Relaxed crystal structures

Cs2AgBiF6 (Fm-3m), relaxed in r2SCAN:
{"group": "Fm-3m", "cell": {"a": 9.359}, "sites": [["Cs", "8c", 0.25, 0.25, 0.25], ["Ag", "4a", 0, 0, 0], ["Bi", "4b", 0.5, 0.5, 0.5], ["F", "24e", 0.2588, 0, 0]]}

LuBiF6 (Fm-3m), relaxed in r2SCAN:
{"group": "Fm-3m", "cell": {"a": 8.795}, "sites": [["Lu", "4a", 0, 0, 0], ["Bi", "4b", 0.5, 0.5, 0.5], ["F", "24e", 0.2425, 0, 0]]}
